Relaxed structures: P63/mcm Y5Si3(10-10) on I4/mmm BaO2(110)

2 cells of Y5Si3(10-10) on 6 of BaO2(110), with [1-21-3] along [1-1-3]; the film is strained by +2.2% and −0.4% in the plane and −0.2% along its normal. The learned potential PET-MAD placed the film on the substrate, for up to three pairs of terminations. DFT then relaxed up to 6 Å on each side of the interface, with the rest of the substrate held and the rest of the film rigid, and the same atoms of each slab alone.

The interface (42 Ba, 84 O, 24 Si and 40 Y atoms), relaxed in r2SCAN+rVV10:
190
Lattice="-6.3741 8.4255 0 -6.6292 -8.4255 0 0 0 46.08" pbc="T T F"
O -5.551 -5.864 7.082
Ba -7.648 -4.216 7.073
O -9.741 -2.565 7.079
O -5.406 -2.565 7.079
O -10.906 -1.651 7.082
O -6.571 -1.651 7.082
O -2.237 -1.651 7.082
Ba -8.668 -0.004 7.073
Ba -4.334 -0.004 7.073
O -10.76 1.648 7.079
O -6.426 1.648 7.079
O -2.091 1.648 7.079
O -7.591 2.562 7.082
O -3.257 2.562 7.082
Ba -9.688 4.209 7.073
Ba -5.354 4.209 7.073
O -7.446 5.86 7.079
Ba -6.373 8.422 7.073
O -7.065 -4.671 9.684
O -8.232 -3.755 9.689
O -3.898 -3.755 9.689
Ba -10.327 -2.11 9.717
Ba -5.992 -2.11 9.717
O -12.419 -0.458 9.684
O -8.085 -0.458 9.684
O -3.75 -0.458 9.684
O -9.252 0.458 9.689
O -4.918 0.458 9.689
O -0.583 0.458 9.689
Ba -11.347 2.102 9.717
Ba -7.012 2.102 9.717
Ba -2.678 2.102 9.717
O -9.105 3.755 9.684
O -4.77 3.755 9.684
O -5.938 4.671 9.689
Ba -8.032 6.315 9.717
O -5.557 -5.859 12.4
Ba -7.649 -4.213 12.4
Ba -3.315 -4.213 12.4
O -9.741 -2.567 12.4
O -5.406 -2.567 12.4
O -10.912 -1.646 12.4
O -6.577 -1.646 12.4
O -2.243 -1.646 12.4
Ba -8.669 0 12.4
Ba -4.334 0 12.4
Ba 0 0 12.4
O -10.761 1.646 12.4
O -6.426 1.646 12.4
O -2.092 1.646 12.4
O -7.597 2.567 12.4
O -3.263 2.567 12.4
Ba -5.354 4.213 12.4
O -7.446 5.858 12.4
Ba -4.972 -6.319 15.081
O -7.064 -4.673 15.081
O -8.235 -3.752 15.081
O -3.9 -3.752 15.081
Ba -10.326 -2.106 15.081
Ba -5.992 -2.106 15.081
Ba -1.657 -2.106 15.081
O -12.418 -0.461 15.081
O -8.083 -0.461 15.081
O -3.749 -0.461 15.081
O -9.254 0.461 15.081
O -4.92 0.461 15.081
O -0.586 0.461 15.081
Ba -7.011 2.106 15.081
Ba -2.677 2.106 15.081
O -9.103 3.752 15.081
O -4.769 3.752 15.081
O -5.94 4.673 15.081
O -5.557 -5.859 17.761
Ba -7.649 -4.213 17.761
Ba -3.315 -4.213 17.761
O -9.741 -2.567 17.761
O -5.406 -2.567 17.761
O -10.912 -1.646 17.761
O -6.577 -1.646 17.761
O -2.243 -1.646 17.761
Ba -8.669 0 17.761
Ba -4.334 0 17.761
Ba 0 0 17.761
O -10.761 1.646 17.761
O -6.426 1.646 17.761
O -2.092 1.646 17.761
O -7.597 2.567 17.761
O -3.263 2.567 17.761
Ba -5.354 4.213 17.761
O -7.446 5.858 17.761
O -0.543 0.498 20.19
Ba -5.006 -6.269 20.388
O -8.237 -3.82 20.434
Ba -10.341 -2.125 20.437
Ba -1.649 -2.032 20.427
Ba -6.995 2.106 20.442
Ba -2.635 2.05 20.399
O -7.033 -4.667 20.522
Ba -6.067 -2.095 20.495
O -3.772 -0.546 20.507
O -8.156 -0.407 20.486
O -4.873 0.439 20.487
O -9.316 0.515 20.481
O -9.142 3.842 20.478
O -4.821 3.78 20.545
O -5.987 4.695 20.479
O -12.446 -0.402 20.594
O -3.941 -3.702 20.687
O -1.941 1.395 22.71
O -10.967 -1.572 22.943
O -7.684 2.525 22.915
O -9.876 -2.566 22.961
O -6.556 -1.9 22.968
O -6.525 1.626 22.976
Ba -8.653 -0.073 23.162
Ba -6.543 -8.235 23.259
Ba -8.205 -4.534 23.318
Ba -4.215 0.34 23.258
Ba -9.529 4.149 23.266
Ba -5.541 4.349 23.258
O -7.501 6.201 23.712
O -5.455 -5.687 23.837
O -2.503 -1.806 24.136
O -10.688 1.797 24.102
O -7.043 -1.906 24.306
O -3.93 2.73 24.293
Y -7.818 6.263 26.04
Y -4.954 -5.752 26.084
Y -7.438 -2.17 26.297
Y -4.143 2.722 26.277
Si -7.598 3.455 26.511
Si -4.496 -2.964 26.642
Si -4.328 5.563 26.604
Si -7.753 -4.945 26.729
Y -4.389 -0.802 28.31
Y -10.998 -0.743 28.264
Y -7.608 1.339 28.269
Y -1.167 1.283 28.298
Y -9.243 4.383 28.799
Y -5.993 4.514 28.757
Y -9.364 -3.848 28.877
Y -6.104 -3.943 28.968
Si -1.251 -1.402 29.2
Si -7.661 -1.341 29.219
Si -10.946 1.913 29.178
Si -4.379 1.907 29.257
Si -7.801 -5.601 30.883
Si -10.985 -2.272 30.87
Si -4.412 -2.294 30.88
Si -7.627 2.824 30.857
Y -12.553 0.269 31.284
Y -9.303 0.269 31.286
Y -6.052 0.269 31.284
Y -2.801 0.269 31.286
Y -4.507 -4.967 31.944
Y -7.724 -2.92 31.944
Y -4.379 3.458 31.944
Y -7.596 5.506 31.944
Y -7.774 -5.991 33.716
Y -10.958 -1.897 33.716
Y -4.457 -1.897 33.716
Si -7.681 -0.613 33.716
Si -1.179 -0.613 33.716
Si -10.925 1.151 33.716
Si -4.423 1.151 33.716
Y -7.647 2.435 33.716
Y -4.508 -4.977 35.479
Y -7.727 -2.91 35.478
Y -4.38 3.449 35.479
Y -7.599 5.516 35.478
Y -12.551 0.268 36.142
Y -9.299 0.272 36.134
Y -6.05 0.268 36.142
Y -2.798 0.272 36.134
Si -7.768 -5.598 36.59
Si -10.956 -2.287 36.59
Si -4.454 -2.287 36.59
Si -7.64 2.827 36.59
Si -7.715 -1.37 38.209
Si -1.213 -1.37 38.209
Si -10.887 1.903 38.214
Si -4.385 1.903 38.214
Y -9.359 -3.944 38.495
Y -6.112 -3.94 38.491
Y -9.231 4.482 38.495
Y -5.985 4.486 38.491
Y -10.934 -0.805 39.078
Y -4.433 -0.805 39.078
Y -7.666 1.345 39.075
Y -1.164 1.345 39.075

The strained slab of P63/mcm Y5Si3(10-10) alone (24 Si and 40 Y atoms), relaxed in r2SCAN+rVV10:
64
Lattice="-6.3741 8.4255 0 -6.6292 -8.4255 0 0 0 25.92" pbc="T T F"
Y -1.836 -2.115 6.543
Y -10.268 2.652 6.544
Y -7.619 -1.976 6.659
Y -4.493 2.522 6.658
Si -4.554 -3.033 6.848
Si -7.551 3.572 6.848
Si -8.413 -4.705 6.851
Si -10.331 -3.173 6.853
Y -10.755 -0.793 8.366
Y -1.36 1.337 8.364
Y -4.507 -0.783 8.491
Y -7.602 1.324 8.493
Y -6.146 -4.058 9.052
Y -5.962 4.598 9.056
Y -9.241 4.485 9.25
Y -9.369 -3.94 9.429
Si -1.267 -1.351 9.369
Si -10.839 1.895 9.37
Si -7.67 -1.387 9.496
Si -4.438 1.929 9.495
Si -7.706 -5.649 11.087
Si -4.524 -2.291 11.093
Si -11.031 -2.234 11.088
Si -7.588 2.833 11.094
Y -12.555 0.271 11.521
Y -9.304 0.271 11.523
Y -6.053 0.271 11.521
Y -2.803 0.271 11.523
Y -4.508 -4.966 12.181
Y -7.726 -2.918 12.181
Y -4.381 3.46 12.181
Y -7.598 5.507 12.181
Y -7.776 -5.989 13.953
Y -10.96 -1.895 13.953
Y -4.458 -1.895 13.953
Si -7.682 -0.611 13.953
Si -1.181 -0.611 13.953
Si -10.926 1.152 13.953
Si -4.425 1.152 13.953
Y -7.649 2.436 13.953
Y -4.51 -4.975 15.716
Y -7.729 -2.908 15.715
Y -4.382 3.45 15.716
Y -7.601 5.518 15.715
Y -12.553 0.27 16.379
Y -9.301 0.274 16.371
Y -6.051 0.27 16.379
Y -2.799 0.274 16.371
Si -7.769 -5.597 16.827
Si -10.958 -2.285 16.826
Si -4.456 -2.285 16.826
Si -7.642 2.829 16.827
Si -7.717 -1.368 18.446
Si -1.215 -1.368 18.446
Si -10.889 1.905 18.451
Si -4.387 1.905 18.451
Y -9.361 -3.942 18.732
Y -6.114 -3.938 18.728
Y -9.233 4.483 18.732
Y -5.986 4.487 18.728
Y -10.936 -0.803 19.315
Y -4.434 -0.803 19.315
Y -7.667 1.347 19.312
Y -1.166 1.347 19.312
